Relaxed point defects in CaZn2As2 (P-3m1)

Each is one defect in a periodic cell, named by the atoms that it adds and removes. Nearby atoms may have rearranged, and its site needn't be the most stable one. Unless it was free, the lattice is the bulk crystal's, which may come from another functional.

One As vacancy (As19Ca10Zn20, charge +3), relaxed in r2SCAN:
49
Lattice="6.2189 3.5905 6.989 -4.1459 7.1809 6.989 -4.1459 -7.1809 6.989" pbc="T T T"
Zn 2.532 0.918 4.261
As -2.077 -1.229 5.196
As 4.153 2.4 5.214
Ca -2.028 -3.599 6.965
Ca -4.157 0.027 7.017
Ca -4.132 7.15 6.997
Ca 0.008 -0.118 7.073
Ca -2.184 3.64 7.085
Ca 2.19 3.66 7.097
As 0.038 -2.385 8.811
As -2.027 1.219 8.782
As 2.063 1.231 8.779
As -4.163 4.774 8.812
As 0.005 4.791 8.78
As -4.127 -2.377 8.866
As 4.186 4.832 8.888
Zn -4.114 -4.743 9.292
Zn -1.989 -1.153 9.538
Zn 4.155 2.349 9.548
Zn -2.098 5.934 9.533
Zn 2.015 6.058 9.541
Zn 2.099 -1.159 9.59
Zn -4.135 2.369 9.574
Zn 0.017 2.422 9.58
Zn 3.675 4.52 11.249
Zn -4.14 -1.925 11.251
Zn 0.012 -2.416 11.383
Zn -6.224 1.192 11.424
Zn -2.054 1.212 11.407
Zn 2.047 1.157 11.418
Zn -4.171 4.735 11.375
Zn -0.024 4.745 11.397
Zn 2.082 8.365 11.368
As -6.232 -1.228 12.202
As -2.047 -1.217 12.181
As 2.056 -1.223 12.193
As -4.139 2.373 12.162
As 0.005 2.389 12.171
As -2.116 5.941 12.166
As 2.039 5.998 12.185
Ca -4.136 0.005 13.971
Ca -0.019 0.052 13.969
Ca -2.048 3.578 13.985
Ca -0.041 7.16 14.02
As -2.08 1.223 15.795
As 0.002 4.8 15.825
As -6.215 1.214 15.86
Zn -0.055 2.441 16.529
Zn -4.105 2.456 16.529

One As vacancy (As19Ca10Zn20, charge -3), relaxed in r2SCAN:
49
Lattice="6.2189 3.5905 6.989 -4.1459 7.1809 6.989 -4.1459 -7.1809 6.989" pbc="T T T"
Zn -2.002 1.445 4.434
Zn 1.932 1.463 4.401
As -2.079 -1.095 5.125
As 4.167 2.447 5.102
Zn -0.031 2.557 5.269
Ca -2.078 -3.54 6.942
Ca -0.036 0.175 6.944
Ca -2.108 3.609 7
Ca 2.093 3.629 6.985
As -4.134 -2.462 8.715
As 4.168 4.833 8.699
As -0.01 -2.311 8.768
As -2.098 1.211 8.831
As 2.09 1.237 8.82
As 0.011 4.841 8.825
As -4.141 4.865 8.799
Zn 2.089 -1.172 9.513
Zn -0.015 2.445 9.498
Zn -4.151 2.465 9.534
Zn 4.142 2.512 9.532
Zn 2.118 6.039 9.541
Zn -2.039 6.119 9.533
Zn -2.211 -1.245 9.631
Zn -4.1 -4.795 9.732
Zn 0.006 -2.329 11.42
Zn -6.209 1.124 11.431
Zn -2.048 1.151 11.443
Zn 2.094 1.251 11.406
Zn -4.166 4.835 11.421
Zn -0.078 4.877 11.4
Zn 2.097 8.442 11.439
As -6.159 -1.246 12.132
As -2.084 -1.22 12.132
As 2.12 -1.17 12.093
As -4.141 2.419 12.121
As -0.025 2.452 12.122
As 1.984 6.024 12.144
As -2.147 6.122 12.122
Ca -4.108 -0.038 13.904
Ca 0.025 0.015 13.912
Ca -0.019 7.244 13.932
Ca -2.078 3.648 13.959
Ca 2.072 3.583 13.97
As -6.152 1.236 15.631
As -2.031 1.251 15.757
As 0.026 4.803 15.769
Zn -4.133 2.437 16.483
Zn 0.133 2.332 16.608
Ca -2.037 3.634 20.896

One As vacancy (As19Ca10Zn20, charge -1), relaxed in r2SCAN:
49
Lattice="6.2189 3.5905 6.989 -4.1459 7.1809 6.989 -4.1459 -7.1809 6.989" pbc="T T T"
Zn 1.915 1.429 4.429
Zn -1.806 1.489 4.812
As -2.133 -1.225 5.142
As 4.153 2.394 5.135
Ca -2.091 -3.615 6.941
Ca -0.068 0.05 6.919
Ca -2.164 3.56 7.011
Ca 2.204 3.636 7.053
As 2.066 1.235 8.746
As -4.116 -2.435 8.812
As 0.001 -2.365 8.756
As -2.07 1.206 8.821
As -4.164 4.806 8.791
As 0.022 4.779 8.775
As 4.275 4.854 8.924
Zn -2.081 -1.182 9.528
Zn 2.072 -1.167 9.488
Zn -4.16 2.422 9.531
Zn -2.063 6.051 9.527
Zn 0.005 2.415 9.55
Zn 4.139 2.476 9.596
Zn 2.134 5.957 9.613
Zn -4.018 -4.784 9.935
Zn -4.082 -2.628 11.389
Zn 0.009 -2.435 11.37
Zn -6.204 1.111 11.368
Zn -2.102 1.134 11.412
Zn 2.062 1.164 11.385
Zn -4.217 4.765 11.419
Zn -0.118 4.798 11.401
Zn 2.067 8.334 11.411
As -6.14 -1.312 12.127
As -2.085 -1.287 12.149
As 2.083 -1.266 12.083
As -4.164 2.349 12.13
As 1.945 5.963 12.145
As -2.195 6.062 12.089
As -0.045 2.347 12.154
Ca -2.088 3.598 13.939
Ca 2.09 3.605 13.925
Ca -0.043 7.197 13.916
Ca 0.037 -0.051 13.989
Ca -8.271 -0.009 13.967
Ca -4.119 -0.03 13.974
As -6.182 1.223 15.697
As -2.042 1.193 15.779
As 0.005 4.787 15.752
Zn -4.13 2.391 16.5
Zn 0.033 2.39 16.515

One As vacancy (As19Ca10Zn20, charge -2, atomic moments summing to 0.4 μB), relaxed in r2SCAN:
49
Lattice="6.2189 3.5905 6.989 -4.1459 7.1809 6.989 -4.1459 -7.1809 6.989" pbc="T T T"
Zn 1.977 1.446 4.341
Zn -2.115 1.379 4.554
As -2.109 -1.122 5.129
As 4.157 2.449 5.121
Zn -0.062 2.531 5.101
Ca -2.065 -3.533 6.936
Ca -0.056 0.112 6.958
Ca -2.139 3.613 6.995
Ca 2.127 3.66 6.982
As -4.11 -2.427 8.734
As 0.001 -2.31 8.77
As -2.079 1.216 8.822
As 2.078 1.257 8.785
As 0.018 4.824 8.799
As -4.146 4.859 8.792
As 4.211 4.863 8.825
Zn 2.091 -1.156 9.513
Zn -0.015 2.444 9.535
Zn -4.148 2.454 9.531
Zn 4.147 2.501 9.539
Zn -2.046 6.087 9.528
Zn -3.991 -4.754 9.563
Zn -2.169 -1.225 9.641
Zn 2.101 6.048 9.563
Zn 0.013 -2.327 11.426
Zn -6.214 1.132 11.423
Zn -2.054 1.161 11.448
Zn 2.062 1.245 11.393
Zn -4.178 4.835 11.405
Zn -0.1 4.856 11.394
Zn 2.096 8.445 11.434
As -6.166 -1.243 12.147
As -2.066 -1.211 12.149
As 2.115 -1.165 12.099
As -4.144 2.424 12.115
As -0.032 2.449 12.143
As -2.16 6.122 12.109
As 1.937 6.03 12.154
Ca -4.09 -0.035 13.892
Ca 0.025 0.026 13.937
Ca -2.08 3.644 13.963
Ca 2.063 3.594 13.982
Ca -0.036 7.242 13.95
As -6.116 1.228 15.639
As -2.027 1.252 15.774
As 0.021 4.806 15.775
Zn -4.103 2.457 16.493
Zn 0.132 2.342 16.625
Ca -2.037 3.624 20.897

One Zn vacancy (As20Ca10Zn19, charge -2), relaxed in r2SCAN:
49
Lattice="6.2189 3.5905 6.989 -4.1459 7.1809 6.989 -4.1459 -7.1809 6.989" pbc="T T T"
Ca -0.002 0.032 0.044
Zn -1.958 1.232 4.312
Zn 1.938 1.248 4.305
As -2.079 -1.203 5.169
As 4.113 2.366 5.156
As -0.015 2.375 5.285
Ca -2.115 -3.61 7.048
Ca -4.121 0.005 7.011
Ca -0.009 0.014 6.986
Ca -2.061 3.589 6.98
Ca 2.059 3.577 7.01
As -4.116 -2.355 8.794
As 0.008 -2.393 8.813
As -2.048 1.243 8.831
As 2.07 1.179 8.818
As -4.144 4.805 8.819
As 0 4.794 8.827
As 4.147 4.773 8.793
Zn -2.101 -1.164 9.535
Zn 4.111 2.435 9.521
Zn -2.047 6.042 9.518
Zn 2.107 5.965 9.514
Zn 2.066 -1.193 9.552
Zn -4.134 2.431 9.567
Zn 0.024 2.422 9.569
Zn -4.15 -2.559 11.295
Zn -0.03 -2.429 11.419
Zn -2.07 1.149 11.437
Zn -6.231 1.154 11.417
Zn 2.087 1.172 11.423
Zn -4.158 4.765 11.427
Zn -0.016 4.777 11.426
Zn 2.067 8.36 11.416
As 2.082 5.956 12.146
As -6.209 -1.222 12.152
As -2.1 -1.232 12.162
As 2.062 -1.222 12.151
As -4.159 2.365 12.173
As -0.003 2.368 12.179
As -2.095 5.985 12.157
Ca 0.004 7.191 13.947
Ca -4.143 -0.015 14.01
Ca -2.073 3.592 13.979
Ca 0.052 -0.044 14.05
As -6.198 1.204 15.778
As -2.016 1.218 15.802
As 0.009 4.831 15.788
Zn -4.142 2.354 16.503
Zn 0.086 2.432 16.512

One interstitial As atom (As21Ca10Zn20, charge +1), loosely relaxed in r2SCAN:
51
Lattice="6.2189 3.5905 6.989 -4.1459 7.1809 6.989 -4.1459 -7.1809 6.989" pbc="T T T"
As 0.02 -0.03 2.461
Zn 2.074 1.166 4.449
Zn -2.113 1.186 4.488
As 4.142 2.372 5.132
As -2.145 -1.238 5.165
As -0.014 2.401 5.166
Ca -0.038 -0.018 6.927
Ca 2.097 3.575 6.93
Ca -2.105 -3.588 6.968
Ca -2.037 3.615 6.989
As 1.992 1.16 8.737
As -0.002 -2.384 8.759
As -4.111 -2.289 8.782
As -2.047 1.228 8.789
As -4.148 4.695 8.792
As 0.114 4.789 8.792
As 4.068 4.822 8.813
Zn 2.053 -1.2 9.528
Zn -4.128 -4.544 9.607
Zn -2.018 -1.141 9.559
Zn -4.138 2.31 9.646
Zn 3.923 2.293 9.606
Zn -0.013 2.414 9.562
Zn -1.851 5.892 9.613
Zn 2.057 6.062 9.667
Zn -4.122 -2.372 11.414
Zn -0.008 -2.414 11.366
Zn -6.219 1.176 11.395
Zn -2.073 1.171 11.405
Zn 2.004 1.153 11.397
Zn 0.034 4.743 11.446
Zn 2.096 8.362 11.403
Zn -4.173 4.722 11.489
As -6.194 -1.216 12.137
As 2.059 -1.202 12.107
As -2.055 -1.211 12.152
As -4.155 2.347 12.199
As -0.019 2.371 12.156
As -2.06 5.932 12.158
As 2.053 5.995 12.209
Ca -4.099 -0.017 13.976
Ca 0.02 0.004 13.97
Ca -2.059 3.572 13.976
Ca 2.052 3.623 13.981
Ca -0.025 7.175 13.969
As -1.997 1.22 15.788
As -6.119 1.27 15.763
As -0.009 4.811 15.793
Zn -4.033 2.45 16.559
Zn 0.013 2.444 16.555
Ca -2.061 3.59 20.719

One interstitial As atom (As21Ca10Zn20, charge +3), relaxed in r2SCAN:
51
Lattice="6.2189 3.5905 6.989 -4.1459 7.1809 6.989 -4.1459 -7.1809 6.989" pbc="T T T"
As 0.01 -0.029 3.337
Zn -2.229 1.246 4.54
Zn 2.218 1.251 4.544
As -2.113 -1.233 5.05
As -0.012 2.371 5.084
As 4.222 2.418 5.193
Ca -0.062 -0.03 6.946
Ca 2.106 3.579 6.92
Ca -2.089 -3.593 6.956
Ca -2.048 3.6 6.964
As -4.114 -2.269 8.738
As 1.976 1.148 8.713
As -0.001 -2.391 8.762
As -2.081 1.239 8.769
As -4.124 4.841 8.847
As 0.147 4.757 8.755
As 4.186 4.794 8.849
Zn 3.938 2.308 9.429
Zn -1.839 5.913 9.436
Zn -4.136 -4.541 9.458
Zn 2.066 -1.216 9.531
Zn -2.022 -1.14 9.549
Zn -0.028 2.394 9.549
Zn -4.149 2.352 9.617
Zn 2.092 6.062 9.618
Zn -4.125 -2.348 11.331
Zn 1.982 1.124 11.312
Zn 0.019 4.711 11.348
Zn 0.001 -2.388 11.369
Zn -6.263 1.147 11.369
Zn -2.068 1.143 11.375
Zn 2.119 8.382 11.385
Zn -4.155 4.578 11.522
As -6.195 -1.226 12.148
As -2.057 -1.232 12.142
As 2.065 -1.212 12.135
As -0.024 2.368 12.134
As -2.086 5.949 12.065
As -4.172 2.275 12.184
As 1.984 6.016 12.184
Ca -8.23 0.029 13.907
Ca 0.014 0.026 13.933
Ca -4.085 -0.05 13.959
Ca -2.071 3.557 13.98
Ca 2.022 3.635 13.951
Ca -0.028 7.181 13.98
As -2.038 1.216 15.785
As -0.001 4.831 15.769
As -6.204 1.212 15.856
Zn 0.009 2.452 16.543
Zn -4.063 2.45 16.603

One interstitial As atom (As21Ca10Zn20, charge -1), loosely relaxed in r2SCAN:
51
Lattice="6.2189 3.5905 6.989 -4.1459 7.1809 6.989 -4.1459 -7.1809 6.989" pbc="T T T"
Zn 2.393 1.021 4.261
As 0.85 2.849 4.329
Zn -2.255 1.098 4.396
As -2.181 -1.285 5.209
As -0.631 2.04 5.887
Ca 1.928 3.503 6.921
Ca -2.056 -3.609 6.95
Ca -4.123 0.106 6.958
Ca -4.134 7.149 6.986
Ca 0.003 -0.23 7.193
Ca -2.269 3.739 7.167
As -4.124 -2.271 8.601
As 2.058 1.192 8.846
As -0.004 4.813 8.825
As 4.118 4.79 8.81
As -0.005 -2.49 8.899
As -2.096 1.222 8.898
As -4.232 4.829 8.895
Zn -4.135 -4.768 9.158
Zn -0.014 2.429 9.548
Zn -2.063 -1.174 9.558
Zn 2.06 -1.207 9.609
Zn -4.173 2.405 9.622
Zn 4.079 2.427 9.63
Zn -2.109 5.99 9.559
Zn 2.059 6.016 9.569
Zn -4.032 -2.055 11.206
Zn 2.03 1.115 11.45
Zn -0.078 4.814 11.428
Zn 2.187 8.35 11.405
Zn 0.001 -2.488 11.479
Zn -6.22 1.167 11.452
Zn -2.019 1.265 11.456
Zn -4.234 4.785 11.468
As -6.139 -1.222 12.129
As 2.047 -1.264 12.193
As -1.972 -1.104 12.165
As -4.153 2.395 12.19
As 0.019 2.444 12.171
As -2.156 5.968 12.187
As 1.949 6.001 12.156
As 0.143 9.493 12.186
Ca -4.061 -0.048 13.909
Ca 0.002 0.048 13.959
Ca -2.052 3.573 13.991
Ca -0.047 7.17 14.007
As -6.109 1.105 15.6
As -2.034 1.202 15.786
As -0.01 4.804 15.824
Zn 0.03 2.397 16.504
Zn -4.123 2.318 16.551

One interstitial As atom (As21Ca10Zn20, charge -3), loosely relaxed in r2SCAN:
51
Lattice="6.2189 3.5905 6.989 -4.1459 7.1809 6.989 -4.1459 -7.1809 6.989" pbc="T T T"
Ca 0.031 0.025 0.2
As 0.484 0.347 3.251
Zn -1.91 1.265 4.38
Zn 2.016 1.164 4.857
As -2.175 -1.173 5.089
As 4.121 2.35 5.223
As -0.109 2.545 5.573
Ca -1.992 -3.459 6.715
Ca -0.071 -0.012 6.957
Ca -2.204 3.631 7.133
Ca 2.01 3.621 7.106
As -4.094 -2.412 8.814
As 0.006 -2.377 8.813
As -2.116 1.151 8.779
As -4.261 4.678 8.844
As 3.995 4.859 8.823
As 1.987 1.193 8.852
As -0.096 4.825 8.915
Zn -3.64 -4.737 9.185
Zn -1.866 6.394 9.243
Zn -2.045 -1.205 9.53
Zn 2.047 -1.201 9.545
Zn -4.267 2.308 9.461
Zn 4.052 2.427 9.486
Zn -0.098 2.394 9.572
Zn 1.974 5.981 9.567
Zn -4.173 -2.496 11.444
Zn 0.012 -2.483 11.398
Zn -6.244 1.123 11.447
Zn -2.094 1.13 11.359
Zn -4.041 4.9 11.35
Zn 1.991 1.15 11.459
Zn -0.091 4.817 11.502
Zn 2.034 8.296 11.483
As -4.14 2.372 11.974
As -2.041 -1.274 12.109
As 2.031 -1.253 12.172
As -6.27 -1.247 12.203
As -0.087 2.343 12.177
As 2.06 5.93 12.183
As -2.041 5.84 12.545
Ca -4.001 -0.063 13.771
Ca 2.026 3.558 13.938
Ca -0.014 -0.04 14.013
Ca -2.177 3.447 14.021
Ca -0.026 7.083 14.08
As -5.724 1.471 15.116
As -2.054 1.163 15.842
As -0.079 4.635 15.828
Zn -0.008 2.288 16.61
Zn -4.112 2.415 16.616

One interstitial As atom (As21Ca10Zn20, charge +2, atomic moments summing to 0.5 μB), relaxed in r2SCAN:
51
Lattice="6.2189 3.5905 6.989 -4.1459 7.1809 6.989 -4.1459 -7.1809 6.989" pbc="T T T"
As 0.003 -0.06 2.743
Zn -2.145 1.205 4.519
Zn 2.122 1.188 4.484
As -2.15 -1.243 5.127
As -0.01 2.397 5.121
As 4.167 2.382 5.149
Ca -0.048 -0.021 6.911
Ca 2.099 3.565 6.91
Ca -2.106 -3.585 6.962
Ca -2.021 3.612 6.969
As 1.969 1.139 8.727
As -0.002 -2.387 8.757
As -4.113 -2.274 8.766
As -2.065 1.238 8.772
As -4.134 4.771 8.79
As 0.151 4.772 8.774
As 4.121 4.796 8.816
Zn 2.061 -1.214 9.543
Zn -4.126 -4.527 9.558
Zn -2.018 -1.136 9.557
Zn -4.141 2.316 9.645
Zn 3.865 2.301 9.576
Zn -0.024 2.403 9.567
Zn -1.804 5.9 9.555
Zn 2.07 6.072 9.656
Zn -4.125 -2.36 11.395
Zn -0.008 -2.407 11.368
Zn 1.99 1.132 11.392
Zn -6.237 1.168 11.391
Zn -2.074 1.164 11.391
Zn 0.041 4.728 11.423
Zn 2.108 8.377 11.399
Zn -4.169 4.687 11.519
As -6.197 -1.21 12.146
As -2.055 -1.215 12.148
As 2.057 -1.216 12.128
As -0.023 2.368 12.149
As -2.055 5.929 12.115
As -4.164 2.332 12.187
As 2.042 6.008 12.198
Ca -4.089 -0.026 13.964
Ca 0.017 0.015 13.954
Ca -2.062 3.572 13.972
Ca 2.042 3.628 13.966
Ca -0.034 7.176 13.962
As -6.161 1.235 15.79
As -2.01 1.221 15.785
As -0.002 4.827 15.784
Zn -4.036 2.454 16.574
Zn 0.017 2.454 16.554
Ca -2.046 3.599 20.804

One interstitial Ca atom (As20Ca11Zn20, charge +2), relaxed in r2SCAN:
51
Lattice="6.2189 3.5905 6.989 -4.1459 7.1809 6.989 -4.1459 -7.1809 6.989" pbc="T T T"
Ca 0.005 -0.002 3.457
Zn -2.279 1.288 4.495
Zn 2.266 1.283 4.526
As -2.103 -1.215 5.078
As -0.011 2.393 5.103
As 4.234 2.436 5.194
Ca 2.103 3.603 6.921
Ca -2.071 -3.594 6.958
Ca -0.052 -0.026 7.023
Ca -2.073 3.591 6.962
As -4.123 -2.284 8.732
As 1.995 1.154 8.719
As 0.112 4.747 8.735
As 0.008 -2.397 8.772
As -2.076 1.216 8.763
As -4.122 4.78 8.822
As 4.153 4.802 8.816
Zn -4.133 -4.55 9.439
Zn 3.959 2.3 9.41
Zn -1.853 5.898 9.434
Zn -2.037 -1.162 9.541
Zn 2.079 -1.215 9.529
Zn -0.025 2.388 9.542
Zn -4.144 2.362 9.564
Zn 2.078 6.044 9.556
Zn 2.023 1.152 11.349
Zn 0.007 4.716 11.344
Zn -4.134 -2.371 11.355
Zn 0.001 -2.379 11.368
Zn -6.253 1.154 11.365
Zn -2.074 1.152 11.364
Zn 2.107 8.385 11.36
Zn -4.147 4.549 11.487
As -6.203 -1.221 12.147
As -2.069 -1.217 12.128
As 2.07 -1.196 12.13
As -0.021 2.366 12.12
As -2.068 5.962 12.093
As -4.162 2.275 12.179
As 1.966 6.026 12.165
Ca -8.234 0.026 13.888
Ca -0.002 0.01 13.936
Ca 2.038 3.619 13.934
Ca -4.105 -0.026 13.964
Ca -2.06 3.571 13.964
Ca -0.01 7.169 13.992
As -6.182 1.216 15.827
As -2.042 1.219 15.774
As 0.005 4.801 15.77
Zn -4.09 2.428 16.542
Zn 0.009 2.431 16.537

As in place of one Ca atom (As21Ca9Zn20, charge +1), relaxed in r2SCAN:
50
Lattice="6.2189 3.5905 6.989 -4.1459 7.1809 6.989 -4.1459 -7.1809 6.989" pbc="T T T"
Zn 2.026 1.151 4.409
Zn -2.019 1.121 4.526
As -2.06 -1.256 5.173
As -0.002 2.382 5.192
As 4.242 2.45 5.238
Ca -2.069 -3.619 6.991
Ca 0.008 -0.009 6.994
Ca -2.092 3.618 6.97
Ca 2.06 3.572 6.996
As -4.137 4.846 8.729
As 4.229 4.768 8.742
As -4.129 -2.392 8.779
As -0.006 -2.38 8.771
As -2.079 1.216 8.787
As -0.001 4.785 8.771
As 2.089 1.157 8.878
Zn 2.083 -1.257 9.503
Zn -2.092 -1.164 9.545
Zn -0.013 2.403 9.539
Zn -4.15 2.454 9.531
Zn -2.086 5.99 9.523
Zn 1.993 6.052 9.475
Zn -4.118 -4.732 9.605
Zn 4.174 2.375 9.578
Zn -0.08 -2.375 11.304
Zn -4.121 4.752 11.343
Zn -4.184 -2.389 11.395
Zn -6.217 1.154 11.406
Zn -2.106 1.152 11.383
Zn 2.041 1.234 11.43
Zn -0.009 4.752 11.365
Zn 2.131 8.378 11.405
As 2.109 5.931 12.04
As -4.159 2.384 12.141
As -0.032 2.372 12.148
As -2.06 5.966 12.149
As 2.031 -1.323 12.232
As -6.221 -1.199 12.178
As -2.105 -1.229 12.165
As 1.675 -3.292 13.902
Ca -4.178 0.001 13.956
Ca -0.02 0.023 13.968
Ca -2.07 3.581 13.955
Ca 2.06 3.575 13.97
Ca 0.039 7.155 13.97
As -6.226 1.2 15.834
As -2.063 1.24 15.78
As 0.014 4.787 15.788
Zn -4.124 2.429 16.538
Zn 0.036 2.404 16.585

As in place of one Ca atom (As21Ca9Zn20, charge -1), loosely relaxed in r2SCAN:
50
Lattice="6.2189 3.5905 6.989 -4.1459 7.1809 6.989 -4.1459 -7.1809 6.989" pbc="T T T"
Zn 1.992 1.167 4.38
Zn -2.052 1.156 4.6
As 4.199 2.29 5.099
As -2.058 -1.268 5.223
As 0.02 2.407 5.261
Ca -2.063 -3.657 6.997
Ca 0.024 0.003 6.988
Ca -2.089 3.637 7.005
Ca 2.201 3.662 6.981
As -4.126 -2.424 8.75
As 0.022 -2.389 8.78
As -2.055 1.211 8.791
As 2.112 1.22 8.787
As -4.132 4.787 8.813
As 0.02 4.801 8.812
As 4.151 4.819 9.081
Zn -2.093 -1.183 9.489
Zn 2.113 -1.198 9.469
Zn 0.016 2.409 9.534
Zn -2.096 6.003 9.507
Zn -4.101 -4.765 9.604
Zn -4.13 2.439 9.572
Zn 4.213 2.397 9.562
Zn 2.048 6.03 9.597
Zn -0.138 -2.377 11.299
Zn -4.239 -2.411 11.386
Zn -6.129 1.133 11.418
Zn -2.085 1.173 11.386
Zn 2.08 1.264 11.36
Zn -4.134 4.726 11.393
Zn -0.008 4.762 11.408
Zn 2.134 8.321 11.402
As 2.203 -1.182 12.024
As -2.169 -1.207 12.106
As -0.009 2.353 12.146
As -6.244 -1.21 12.181
As -4.105 2.36 12.207
As -2.074 5.969 12.165
As 2.056 5.962 12.206
As 1.104 -2.998 13.495
Ca 0.01 -0.158 13.943
Ca -4.183 -0.018 13.986
Ca -2.031 3.568 13.973
Ca 2.073 3.554 13.97
Ca 0.043 7.17 14.016
As -6.219 1.197 15.807
As -2.027 1.196 15.761
As 0.05 4.755 15.788
Zn -4.133 2.372 16.483
Zn 0.042 2.368 16.586

As in place of one Ca atom (As21Ca9Zn20, charge -3), loosely relaxed in r2SCAN:
50
Lattice="6.2189 3.5905 6.989 -4.1459 7.1809 6.989 -4.1459 -7.1809 6.989" pbc="T T T"
Zn -2.119 1.159 4.383
Zn 2.089 1.219 4.696
As -2.13 -1.233 5.135
As -0.099 2.394 5.251
As 4.241 2.434 5.278
Ca -0.056 -0.018 6.937
Ca -2.124 -3.798 7.021
Ca 2.089 3.645 6.971
Ca -2.177 3.7 6.986
As -4.102 -2.395 8.683
As 0.072 -2.316 8.741
As 2.062 1.28 8.668
As -2.11 1.185 8.79
As -0.029 4.786 8.812
As 4.139 4.826 8.806
As -4.286 4.561 8.861
As -1.878 -5.529 9.328
Zn -2.257 5.939 9.339
Zn 4.169 2.43 9.424
Zn -2.039 -1.216 9.51
Zn 2.098 -1.084 9.48
Zn -0.032 2.396 9.486
Zn 2.073 5.96 9.544
Zn -4.196 -4.718 9.567
Zn -4.276 2.263 9.596
Zn -4.155 -2.48 11.312
Zn 2.052 1.195 11.286
Zn 0.026 -2.417 11.437
Zn -2.123 1.15 11.394
Zn -4.24 4.673 11.391
Zn -0.077 4.772 11.383
Zn 2.056 8.331 11.392
Zn -6.317 1.092 11.522
As -6.2 -1.32 11.936
As 2.04 -1.138 12.02
As -2.11 -1.242 12.101
As -0.043 2.363 12.099
As -2.168 5.938 12.064
As -4.194 2.303 12.204
As 2.004 5.951 12.159
Ca 0.034 -0.058 13.91
Ca -2.102 3.572 13.92
Ca 2.041 3.575 13.932
Ca -0.028 7.154 13.935
Ca -4.307 -0.003 14.063
As -7.079 0.346 14.571
As -2.045 1.149 15.695
As -0.057 4.722 15.743
Zn 0.014 2.319 16.416
Zn -3.815 2.58 16.649

As in place of one Ca atom (As21Ca9Zn20, charge -2, atomic moments summing to 0.5 μB), loosely relaxed in r2SCAN:
50
Lattice="6.2189 3.5905 6.989 -4.1459 7.1809 6.989 -4.1459 -7.1809 6.989" pbc="T T T"
Zn -2.108 1.206 4.364
Zn 2.092 1.231 4.503
As -2.124 -1.184 5.13
As -0.061 2.408 5.221
As 4.189 2.414 5.209
Ca -2.125 -3.572 6.935
Ca -0.04 0.008 6.944
Ca 2.113 3.615 6.962
Ca -2.144 3.742 6.993
As -3.041 7.062 7.656
As -4.139 -2.343 8.713
As 2.066 1.239 8.703
As 0.035 -2.335 8.769
As -2.088 1.209 8.794
As 0.072 4.744 8.816
As 4.189 4.813 8.78
As -4.289 4.568 8.884
As -2.036 -5.574 9.022
Zn -2.058 -1.183 9.533
Zn 2.078 -1.114 9.528
Zn 0.005 2.374 9.517
Zn 4.149 2.432 9.456
Zn -2.098 5.754 9.521
Zn 2.133 5.961 9.549
Zn -4.23 -4.645 9.594
Zn -4.243 2.245 9.613
Zn 2.052 1.166 11.332
Zn -4.151 -2.43 11.351
Zn -6.306 1.141 11.413
Zn -2.124 1.167 11.407
Zn -4.227 4.699 11.409
Zn -0.016 4.761 11.409
Zn 2.047 8.353 11.382
Zn 0.022 -2.408 11.451
As -6.217 -1.257 11.931
As -2.107 -1.221 12.13
As 2.056 -1.175 12.101
As -0.04 2.367 12.124
As -2.129 5.965 12.07
As -4.211 2.319 12.211
As 2.033 5.985 12.172
Ca 0.02 -0.045 13.935
Ca -2.111 3.573 13.935
Ca 2.05 3.61 13.946
Ca -0.023 7.183 13.929
Ca -4.314 -0.044 14.049
As -2.086 1.151 15.704
As -0.061 4.762 15.726
Zn -0.031 2.372 16.388
Zn -3.95 2.507 16.622

Ca in place of one As atom (As19Ca11Zn20, charge +1), loosely relaxed in r2SCAN:
50
Lattice="6.2189 3.5905 6.989 -4.1459 7.1809 6.989 -4.1459 -7.1809 6.989" pbc="T T T"
Zn -1.705 1.212 4.498
Zn 1.734 1.241 4.464
As -2.033 -1.233 5.201
As 3.999 2.269 5.161
Ca -2.031 -3.682 6.964
Ca -4.112 -0.077 7.016
Ca 0.01 -0.121 7.048
Ca 2.23 3.496 7.14
Ca -2.284 3.529 7.176
As 0.008 4.672 8.745
As -4.123 -2.559 8.757
As 0.037 -2.491 8.827
As 2.094 1.107 8.818
As -2.049 1.095 8.879
As 4.142 4.713 8.877
As -4.179 4.764 8.882
Zn -4.108 -4.994 9.26
Zn -2.034 -1.363 9.573
Zn 2.076 -1.271 9.588
Zn 0.039 2.331 9.582
Zn 4.115 2.341 9.648
Zn -4.154 2.376 9.569
Zn -2.048 5.894 9.601
Zn 2.054 5.913 9.598
Zn -4.14 -0.183 10.704
Zn 0.049 -2.513 11.444
Zn 2.099 1.172 11.429
Zn 0.016 4.755 11.417
Zn -1.936 1.113 11.546
Zn -6.311 1.2 11.478
Zn -4.125 4.711 11.493
Zn 1.961 8.261 11.45
Ca -4.181 -3.092 11.564
As -6.309 -1.263 12.135
As 2.168 5.87 12.146
As -1.996 -1.333 12.213
As 2.051 -1.227 12.176
As -4.124 2.283 12.166
As 0.039 2.382 12.182
As -2.077 5.945 12.159
Ca 2.029 10.679 13.927
Ca -4.153 -0.107 13.982
Ca -0.006 -0.06 13.97
Ca -2.059 3.516 13.998
Ca 0.009 7.088 13.986
As -6.188 1.07 15.8
As -2.118 1.098 15.809
As 0.016 4.688 15.837
Zn -0.049 2.24 16.513
Zn -4.169 2.306 16.579
